Relaxed surfaces of BaZrSe3 (P63/mmc)

Miller indices refer to the conventional cell with roughly a = 7.3 Å, c = 6.4 Å. A slab's termination, or an adsorbate's site, needn't be the most stable one. Unless it was free, the lattice is the bulk crystal's, which may come from another functional.

A (10-10) slab (6 Ba, 18 Se and 6 Zr atoms), relaxed in r2SCAN+rVV10 with the first 14 atoms held:
30
Lattice="6.3886 0 0 0 7.1614 0 0 0 32.5013" pbc="T T F"
Ba 4.791 3.581 12.116
Se 4.791 0 12.197
Se 1.597 3.581 14.102
Ba 1.597 0 14.183
Se 4.791 1.72 15.176
Se 4.791 5.442 15.176
Zr 0 3.581 16.251
Zr 3.194 3.581 16.251
Se 1.597 1.72 17.325
Se 1.597 5.442 17.325
Ba 4.791 0 18.318
Se 4.791 3.581 18.399
Se 1.597 0 20.304
Ba 1.597 3.581 20.385
Se 1.597 0 7.889
Ba 1.597 3.581 8.532
Se 4.791 1.913 8.995
Se 4.791 5.249 8.995
Zr 3.213 0 10.009
Zr 6.369 0 10.009
Se 1.597 1.811 11.2
Se 1.597 5.351 11.2
Se 4.791 1.811 21.301
Se 4.791 5.351 21.301
Zr 0.019 0 22.493
Zr 3.175 0 22.493
Se 1.597 1.913 23.506
Se 1.597 5.249 23.506
Ba 4.791 3.581 23.97
Se 4.791 0 24.612

A (21-30) slab (10 Ba, 30 Se and 10 Zr atoms), relaxed in r2SCAN+rVV10 with the first 22 atoms held:
50
Lattice="6.3886 0 0 0 18.9472 0 0 0 29.2371" pbc="T T F"
Zr 0 6.767 12.274
Zr 3.194 6.767 12.274
Se 1.597 14.237 12.588
Se 1.597 4.657 12.681
Se 4.791 12.127 12.994
Ba 4.791 2.707 13.056
Ba 1.597 17.594 13.837
Se 1.597 8.174 13.899
Se 4.791 15.644 14.212
Se 4.791 6.064 14.305
Zr 0 13.534 14.619
Zr 3.194 13.534 14.619
Se 1.597 2.057 14.932
Se 1.597 11.424 15.025
Se 4.791 18.894 15.338
Ba 4.791 9.474 15.4
Ba 1.597 5.413 16.181
Se 1.597 14.94 16.243
Se 4.791 3.463 16.557
Se 4.791 12.83 16.649
Zr 0 1.353 16.963
Zr 3.194 1.353 16.963
Se 1.597 0.966 7.941
Se 4.791 17.404 8.424
Se 4.791 2.168 9.516
Ba 1.597 3.833 9.598
Zr 0.002 0.032 9.792
Zr 3.192 0.032 9.792
Se 1.597 7.516 10.253
Se 1.597 16.844 10.348
Se 4.791 5.351 10.654
Ba 4.791 15.462 10.994
Se 1.597 1.291 11.626
Se 4.791 8.935 11.943
Ba 1.597 10.527 11.889
Se 4.791 18.451 11.983
Se 1.597 8.617 17.254
Ba 4.791 16.54 17.348
Se 1.597 18.132 17.295
Se 4.791 6.829 17.611
Ba 1.597 11.606 18.244
Se 1.597 2.769 18.583
Se 4.791 10.224 18.889
Se 4.791 0.605 18.984
Zr 3.196 8.088 19.445
Zr 6.386 8.088 19.445
Ba 4.791 4.287 19.639
Se 1.597 5.953 19.721
Se 1.597 9.664 20.813
Se 4.791 7.154 21.296

A (11-20) slab (6 Ba, 18 Se and 6 Zr atoms), relaxed in r2SCAN+rVV10 with the first 14 atoms held:
30
Lattice="6.3886 0 0 0 12.4038 0 0 0 26.683" pbc="T T F"
Se 4.791 5.128 11.481
Se 1.597 7.276 11.481
Se 1.597 1.074 11.622
Se 4.791 11.329 11.622
Ba 4.791 2.067 13.342
Se 1.597 4.053 13.342
Zr 0 6.202 13.342
Zr 3.194 6.202 13.342
Se 4.791 8.351 13.342
Ba 1.597 10.337 13.342
Se 1.597 1.074 15.061
Se 4.791 11.329 15.061
Se 4.791 5.128 15.202
Se 1.597 7.276 15.202
Se 1.597 1.243 7.951
Se 4.791 11.161 7.951
Zr 0 0 9.627
Zr 3.194 0 9.627
Se 4.791 2.162 9.798
Se 1.597 10.242 9.798
Ba 1.597 3.742 10.099
Ba 4.791 8.662 10.099
Ba 1.597 3.742 16.584
Ba 4.791 8.662 16.584
Se 4.791 2.162 16.885
Se 1.597 10.242 16.885
Zr 0 0 17.056
Zr 3.194 0 17.056
Se 1.597 1.243 18.732
Se 4.791 11.161 18.732

A (20-21) slab (8 Ba, 24 Se and 8 Zr atoms), relaxed in r2SCAN+rVV10 with the first 11 atoms held:
40
Lattice="7.1614 0 0 3.5807 14.2028 0 0 0 27.497" pbc="T T F"
Zr 7.161 5.747 12.354
Ba 3.581 3.408 13.516
Se 5.301 10.527 13.479
Se 9.022 10.527 13.479
Se 7.161 3.372 13.589
Zr 7.161 8.621 13.748
Se 7.161 13.87 13.908
Se 1.861 6.715 14.018
Se 5.301 6.715 14.018
Ba 3.581 13.834 13.981
Zr 7.161 11.495 15.143
Se 7.214 2.058 8.307
Se 8.081 13.484 8.27
Ba 3.635 2.297 8.979
Zr 10.205 13.939 9.535
Se 3.725 11.582 10.263
Se 5.369 4.688 10.669
Se 1.954 4.726 10.764
Zr 7.315 2.802 10.859
Ba 7.005 11.978 10.969
Se 7.163 8.199 11.084
Se 1.703 0.704 11.181
Se 5.324 0.979 11.44
Ba 3.579 8.304 11.551
Ba 3.578 9.197 16.213
Se 1.806 2.194 16.346
Se 5.387 2.19 16.354
Se 7.161 9.121 16.393
Zr 3.597 0.187 16.536
Ba 7.175 5.136 16.612
Se 3.585 5.499 16.645
Se 5.287 12.529 16.791
Se 9.056 12.525 16.78
Zr 3.595 3.026 18.256
Ba 7.184 0.62 18.55
Zr 3.579 6.081 19.094
Se 3.586 0.659 19.259
Se 3.557 8.525 19.304
Se 1.696 4.364 19.558
Se 5.476 4.381 19.56
